Relaxed structures: P213 RuSi(100) on P42/mnm SnO2(100)

2 cells of RuSi(100) on 3 of SnO2(100), with [010] along [010]; the film is strained by +2.3% and +1.1% in the plane and −1.6% along its normal. The learned potential PET-MAD placed the film on the substrate, for up to three pairs of terminations. DFT then relaxed up to 6 Å on each side of the interface, with the rest of the substrate held and the rest of the film rigid, and the same atoms of each slab alone.

The interface (48 O, 40 Ru, 40 Si and 24 Sn atoms), relaxed in r2SCAN+rVV10:
152
Lattice="0 4.7519 0 -9.6145 0 0 0 0 56" pbc="T T F"
O -6.41 1.725 7.263
O -3.206 1.725 7.263
O -0.001 1.725 7.263
Sn -8.013 2.321 8.297
Sn -4.808 2.321 8.297
Sn -1.603 2.321 8.297
O -6.41 3.425 9.156
O -3.205 3.425 9.156
O 0 3.425 9.156
O -8.013 0.973 9.814
O -4.809 0.973 9.814
O -1.604 0.973 9.814
Sn -6.411 0.005 10.699
Sn -3.206 0.005 10.699
Sn -0.001 0.005 10.699
O -8.013 3.822 11.607
O -4.809 3.822 11.607
O -1.604 3.822 11.607
O -6.41 1.451 12.158
O -3.205 1.451 12.158
O 0 1.451 12.158
Sn -8.012 2.376 13.071
Sn -4.807 2.376 13.071
Sn -1.602 2.376 13.071
O -6.41 3.3 13.994
O -3.205 3.3 13.994
O 0 3.3 13.994
O -8.012 0.923 14.523
O -4.807 0.923 14.523
O -1.602 0.923 14.523
Sn -6.41 0 15.447
Sn -3.205 0 15.447
Sn 0 0 15.447
O -8.012 3.828 16.37
O -4.807 3.828 16.37
O -1.602 3.828 16.37
O -6.41 1.452 16.899
O -3.205 1.452 16.899
O 0 1.452 16.899
Sn -8.012 2.376 17.823
Sn -4.807 2.376 17.823
Sn -1.602 2.376 17.823
O -6.41 3.3 18.747
O -3.205 3.3 18.747
O 0 3.3 18.747
O -8.012 0.923 19.275
O -4.807 0.923 19.275
O -1.602 0.923 19.275
Sn -6.41 0 20.199
Sn -3.205 0 20.199
Sn 0 0 20.199
O -8.004 3.835 21.13
O -4.815 3.839 21.13
O -1.595 3.831 21.12
O -6.411 1.474 21.633
O -3.188 1.481 21.611
O -9.606 1.419 21.703
Sn -7.991 2.377 22.565
Sn -4.79 2.376 22.563
Sn -1.611 2.383 22.57
O -9.59 3.32 23.453
O -3.199 3.336 23.466
O -6.407 3.234 23.588
O -4.776 0.839 23.89
O -7.951 0.872 24.042
O -1.663 0.99 24.077
Sn -0.035 0.043 24.842
Sn -6.327 0.041 24.956
Sn -3.231 4.66 25.036
O -1.569 3.778 25.847
O -4.111 2.762 26.02
O -8.675 2.94 26.169
Ru -4.924 4.47 27.141
Si -8.742 1.883 27.43
Si -4.059 1.925 27.418
Ru -0.195 4.4 27.356
Si -7.26 4.577 28.153
Si -2.521 4.64 28.213
Ru -6.352 2.015 28.348
Ru -1.492 2.039 28.344
Ru -8.662 3.16 29.528
Ru -3.887 3.168 29.495
Si -4.893 0.655 29.639
Si -0.064 0.671 29.662
Si -6.459 2.999 30.495
Si -1.667 3.029 30.477
Ru -2.671 0.804 30.64
Ru -7.474 0.786 30.653
Ru -5.07 4.422 31.81
Ru -0.272 4.426 31.81
Si -8.873 2.215 31.948
Si -4.066 2.215 31.942
Si -7.282 4.583 32.799
Si -2.474 4.583 32.799
Ru -6.275 2.049 32.935
Ru -1.468 2.049 32.935
Ru -8.679 3.178 34.128
Ru -3.872 3.178 34.128
Si -4.883 0.649 34.271
Si -0.075 0.649 34.271
Si -6.465 3.02 35.11
Si -1.657 3.02 35.11
Ru -7.471 0.803 35.245
Ru -2.664 0.803 35.245
Ru -5.066 4.42 36.442
Ru -0.259 4.42 36.442
Si -8.863 2.2 36.577
Si -4.056 2.2 36.577
Si -7.282 4.583 37.423
Si -2.474 4.583 37.423
Ru -6.275 2.049 37.559
Ru -1.468 2.049 37.559
Ru -8.679 3.178 38.752
Ru -3.872 3.178 38.752
Si -4.883 0.649 38.895
Si -0.075 0.649 38.895
Si -6.465 3.02 39.734
Si -1.657 3.02 39.734
Ru -7.471 0.803 39.869
Ru -2.664 0.803 39.869
Ru -5.066 4.42 41.066
Ru -0.259 4.42 41.066
Si -8.863 2.2 41.201
Si -4.056 2.2 41.201
Si -7.282 4.583 42.047
Si -2.474 4.583 42.047
Ru -6.275 2.049 42.183
Ru -1.468 2.049 42.183
Ru -8.679 3.178 43.376
Ru -3.872 3.178 43.376
Si -4.883 0.649 43.519
Si -0.075 0.649 43.519
Si -6.469 3.031 44.348
Si -1.662 3.031 44.348
Ru -7.474 0.788 44.492
Ru -2.667 0.788 44.492
Ru -5.059 4.437 45.679
Ru -0.252 4.437 45.679
Si -8.85 2.224 45.81
Si -4.042 2.224 45.81
Ru -6.27 2.104 46.689
Ru -1.463 2.104 46.689
Si -7.292 4.557 46.682
Si -2.484 4.557 46.682
Ru -8.776 3.124 48.007
Ru -3.969 3.124 48.007
Si -4.837 0.662 48.174
Si -0.029 0.662 48.174
Si -6.423 3.175 48.829
Si -1.616 3.175 48.829
Ru -7.22 0.729 48.859
Ru -2.413 0.729 48.859

The strained slab of P213 RuSi(100) alone (40 Ru and 40 Si atoms), relaxed in r2SCAN+rVV10:
80
Lattice="0 4.7519 0 -9.6145 0 0 0 0 34.56" pbc="T T F"
Ru -5.019 0.382 6.524
Ru -0.212 0.381 6.524
Si -9.1 2.728 6.566
Si -4.293 2.729 6.566
Si -7.433 0.378 7.226
Si -2.625 0.377 7.226
Ru -6.578 2.659 7.441
Ru -1.771 2.659 7.441
Si -5.066 1.261 8.729
Si -0.259 1.261 8.729
Ru -8.874 3.738 8.723
Ru -4.066 3.738 8.723
Si -6.651 3.592 9.616
Si -1.843 3.592 9.616
Ru -7.68 1.383 9.762
Ru -2.873 1.383 9.762
Ru -5.285 0.275 10.94
Ru -0.478 0.275 10.94
Si -9.087 2.791 11.071
Si -4.28 2.791 11.071
Si -7.494 0.424 11.921
Si -2.687 0.424 11.921
Ru -6.487 2.641 12.057
Ru -1.68 2.641 12.057
Ru -8.891 3.771 13.249
Ru -4.084 3.771 13.249
Si -5.095 1.241 13.392
Si -0.288 1.241 13.392
Si -6.677 3.612 14.232
Si -1.87 3.612 14.232
Ru -7.684 1.395 14.366
Ru -2.877 1.395 14.366
Ru -5.279 0.261 15.563
Ru -0.471 0.261 15.563
Si -9.076 2.793 15.698
Si -4.269 2.793 15.698
Si -7.494 0.424 16.545
Si -2.687 0.424 16.545
Ru -6.487 2.641 16.681
Ru -1.68 2.641 16.681
Ru -8.891 3.771 17.874
Ru -4.084 3.771 17.874
Si -5.095 1.241 18.016
Si -0.288 1.241 18.016
Si -6.677 3.612 18.855
Si -1.87 3.612 18.855
Ru -7.684 1.395 18.991
Ru -2.877 1.395 18.991
Ru -5.279 0.261 20.187
Ru -0.471 0.261 20.187
Si -9.076 2.793 20.322
Si -4.269 2.793 20.322
Si -7.494 0.424 21.169
Si -2.687 0.424 21.169
Ru -6.487 2.641 21.305
Ru -1.68 2.641 21.305
Ru -8.891 3.771 22.498
Ru -4.084 3.771 22.498
Si -5.095 1.241 22.64
Si -0.288 1.241 22.64
Si -6.681 3.623 23.47
Si -1.874 3.623 23.47
Ru -7.687 1.381 23.614
Ru -2.879 1.381 23.614
Ru -5.271 0.278 24.801
Ru -0.464 0.278 24.801
Si -9.062 2.816 24.932
Si -4.255 2.816 24.932
Si -7.504 0.398 25.804
Si -2.697 0.398 25.804
Ru -6.482 2.697 25.811
Ru -1.675 2.697 25.811
Ru -8.989 3.717 27.129
Ru -4.182 3.717 27.129
Si -5.049 1.254 27.295
Si -0.242 1.254 27.295
Ru -7.433 1.321 27.98
Ru -2.625 1.321 27.98
Si -6.636 3.768 27.951
Si -1.828 3.768 27.951
